Relaxed surfaces of MnPt (P4/mmm)

Miller indices refer to the conventional cell with roughly a = 2.8 Å, c = 3.7 Å. A slab's termination, or an adsorbate's site, needn't be the most stable one. Unless it was free, the lattice is the bulk crystal's, which may come from another functional.

A (101) slab (8 Mn and 8 Pt atoms), relaxed in RPBE:
16
Lattice="5.4837 0 0 2.5423 4.8588 0 0 0 21.0611" pbc="T T F"
Mn 3.949 2.39 7.096
Mn 7.962 4.82 7.096
Pt 6.659 2.371 7.185
Pt 5.188 4.801 7.185
Mn 1.483 0.898 9.384
Pt 4.231 0.901 9.395
Pt 2.76 3.331 9.395
Mn 5.496 3.327 9.384
Mn 2.929 1.773 11.677
Pt 5.665 1.77 11.666
Pt 4.194 4.199 11.666
Mn 6.942 4.203 11.677
Pt 3.237 0.3 13.876
Pt 1.766 2.729 13.876
Mn 0.464 0.281 13.965
Mn 4.477 2.71 13.965

A (101) slab with N added as an adsorbate (24 Mn, 1 N and 24 Pt atoms), relaxed in RPBE with the first 24 atoms held:
49
Lattice="8.026 4.8588 0 -0.3992 9.7176 0 0 0 21.0611" pbc="T T F"
Mn 3.949 2.39 5.846
Mn 2.478 4.82 5.846
Mn 7.962 4.82 5.846
Mn 1.007 7.249 5.846
Mn 6.491 7.249 5.846
Mn 5.02 9.679 5.846
Pt 1.175 2.371 5.935
Pt 5.188 4.801 5.935
Pt 3.718 7.23 5.935
Pt 2.247 9.66 5.935
Pt 7.731 9.66 5.935
Pt 6.26 12.089 5.935
Mn 1.483 0.898 8.134
Mn 0.012 3.327 8.134
Pt 2.76 3.331 8.145
Mn 5.496 3.327 8.134
Pt 1.289 5.76 8.145
Mn 4.025 5.757 8.134
Pt 6.773 5.76 8.145
Pt -0.182 8.189 8.145
Mn 2.555 8.186 8.134
Pt 5.302 8.189 8.145
Pt 3.831 10.619 8.145
Mn 6.568 10.615 8.134
Pt 0.173 1.751 10.437
Mn 1.456 4.195 10.418
Pt 4.185 4.2 10.411
Mn 6.939 4.203 10.419
Mn -0.013 6.629 10.419
Pt 2.703 6.629 10.437
Mn 5.463 6.634 10.418
Pt 6.733 9.049 10.411
Pt 1.252 9.057 10.414
Mn 4.001 9.067 10.414
Mn 2.536 11.489 10.414
Pt 5.28 11.496 10.42
Pt 1.762 2.72 12.611
Pt 0.291 5.119 12.607
Pt 5.742 5.173 12.607
Pt 4.298 7.588 12.611
Pt 2.856 10.028 12.602
Mn 4.458 2.703 12.705
Mn 3 5.143 12.717
Mn 7.02 7.562 12.717
Mn 5.533 9.985 12.705
Pt 6.761 12.392 12.652
Mn 0.483 0.297 12.762
Mn 1.558 7.579 12.762
N 0.199 8.419 13.686

A (101) slab with N added as an adsorbate (24 Mn, 1 N and 24 Pt atoms), relaxed in RPBE with the first 24 atoms held:
49
Lattice="8.026 4.8588 0 -0.3992 9.7176 0 0 0 21.0611" pbc="T T F"
Mn 3.949 2.39 5.846
Mn 2.478 4.82 5.846
Mn 7.962 4.82 5.846
Mn 1.007 7.249 5.846
Mn 6.491 7.249 5.846
Mn 5.02 9.679 5.846
Pt 1.175 2.371 5.935
Pt 5.188 4.801 5.935
Pt 3.718 7.23 5.935
Pt 2.247 9.66 5.935
Pt 7.731 9.66 5.935
Pt 6.26 12.089 5.935
Mn 1.483 0.898 8.134
Mn 0.012 3.327 8.134
Pt 2.76 3.331 8.145
Mn 5.496 3.327 8.134
Pt 1.289 5.76 8.145
Mn 4.025 5.757 8.134
Pt 6.773 5.76 8.145
Pt -0.182 8.189 8.145
Mn 2.555 8.186 8.134
Pt 5.302 8.189 8.145
Pt 3.831 10.619 8.145
Mn 6.568 10.615 8.134
Pt 0.161 1.757 10.427
Mn 2.928 1.78 10.414
Mn 1.463 4.198 10.414
Pt 4.206 4.206 10.389
Mn 6.944 4.207 10.424
Mn -0.011 6.631 10.41
Pt 2.719 6.611 10.443
Mn 5.476 6.632 10.424
Pt 1.258 9.049 10.409
Mn 4 9.063 10.41
Pt 6.731 9.066 10.409
Pt 5.248 11.492 10.443
Pt 1.736 2.711 12.596
Pt 0.318 5.163 12.605
Pt 4.314 7.635 12.605
Pt 2.852 10.035 12.605
Pt 6.895 12.43 12.605
Pt 5.84 5.195 12.666
Mn 1.561 7.573 12.721
Mn 7.025 7.6 12.702
Mn 0.095 9.989 12.702
Mn 5.563 10.02 12.721
Mn 3 5.145 12.752
Mn 4.08 12.42 12.752
N 4.356 4.295 13.664

A (101) slab with O added as an adsorbate (24 Mn, 1 O and 24 Pt atoms), relaxed in RPBE with the first 24 atoms held:
49
Lattice="8.026 4.8588 0 -0.3992 9.7176 0 0 0 21.0611" pbc="T T F"
Mn 3.949 2.39 5.846
Mn 2.478 4.82 5.846
Mn 7.962 4.82 5.846
Mn 1.007 7.249 5.846
Mn 6.491 7.249 5.846
Mn 5.02 9.679 5.846
Pt 1.175 2.371 5.935
Pt 5.188 4.801 5.935
Pt 3.718 7.23 5.935
Pt 2.247 9.66 5.935
Pt 7.731 9.66 5.935
Pt 6.26 12.089 5.935
Mn 1.483 0.898 8.134
Mn 0.012 3.327 8.134
Pt 2.76 3.331 8.145
Mn 5.496 3.327 8.134
Pt 1.289 5.76 8.145
Mn 4.025 5.757 8.134
Pt 6.773 5.76 8.145
Pt -0.182 8.189 8.145
Mn 2.555 8.186 8.134
Pt 5.302 8.189 8.145
Pt 3.831 10.619 8.145
Mn 6.568 10.615 8.134
Pt 0.18 1.769 10.407
Mn 2.928 1.775 10.413
Mn 1.46 4.201 10.413
Pt 4.21 4.209 10.419
Mn -0.017 6.618 10.418
Pt 2.709 6.633 10.404
Mn 5.467 6.633 10.415
Pt 6.725 9.03 10.443
Pt 1.223 9.061 10.443
Mn 3.987 9.064 10.418
Pt 5.263 11.472 10.404
Mn 6.542 13.916 10.415
Pt 1.782 2.739 12.591
Pt 0.285 5.14 12.615
Pt 5.662 5.088 12.616
Pt 4.261 7.596 12.598
Pt 2.816 10.017 12.615
Pt 6.836 12.401 12.598
Mn 2.975 5.135 12.699
Mn 1.517 7.566 12.715
Mn 5.537 9.984 12.715
Mn 4.059 12.402 12.699
Mn 0.455 0.282 12.768
Mn 7.016 7.561 12.768
O 7.169 6.001 13.846

A (101) slab (24 Mn and 24 Pt atoms), relaxed in RPBE with the first 24 atoms held:
48
Lattice="8.026 4.8588 0 -0.3992 9.7176 0 0 0 21.0611" pbc="T T F"
Mn 3.949 2.39 5.846
Mn 2.478 4.82 5.846
Mn 7.962 4.82 5.846
Mn 1.007 7.249 5.846
Mn 6.491 7.249 5.846
Mn 5.02 9.679 5.846
Pt 1.175 2.371 5.935
Pt 5.188 4.801 5.935
Pt 3.718 7.23 5.935
Pt 2.247 9.66 5.935
Pt 7.731 9.66 5.935
Pt 6.26 12.089 5.935
Mn 1.483 0.898 8.134
Mn 0.012 3.327 8.134
Pt 2.76 3.331 8.145
Mn 5.496 3.327 8.134
Pt 1.289 5.76 8.145
Mn 4.025 5.757 8.134
Pt 6.773 5.76 8.145
Pt -0.182 8.189 8.145
Mn 2.555 8.186 8.134
Pt 5.302 8.189 8.145
Pt 3.831 10.619 8.145
Mn 6.568 10.615 8.134
Pt 0.179 1.768 10.414
Mn 2.928 1.773 10.43
Mn 1.458 4.202 10.43
Pt 4.192 4.198 10.414
Mn 6.941 4.202 10.43
Mn -0.013 6.631 10.43
Pt 2.721 6.627 10.414
Mn 5.471 6.632 10.43
Pt 1.25 9.056 10.414
Mn 4 9.061 10.43
Pt 6.734 9.056 10.414
Pt 5.264 11.486 10.414
Pt 1.76 2.725 12.626
Pt 0.289 5.155 12.626
Pt 5.772 5.154 12.625
Pt 4.302 7.584 12.626
Pt 2.832 10.013 12.626
Pt 6.844 12.443 12.626
Mn 0.457 0.277 12.71
Mn 4.469 2.706 12.709
Mn 2.998 5.135 12.709
Mn 1.528 7.565 12.709
Mn 7.012 7.565 12.71
Mn 5.542 9.994 12.709
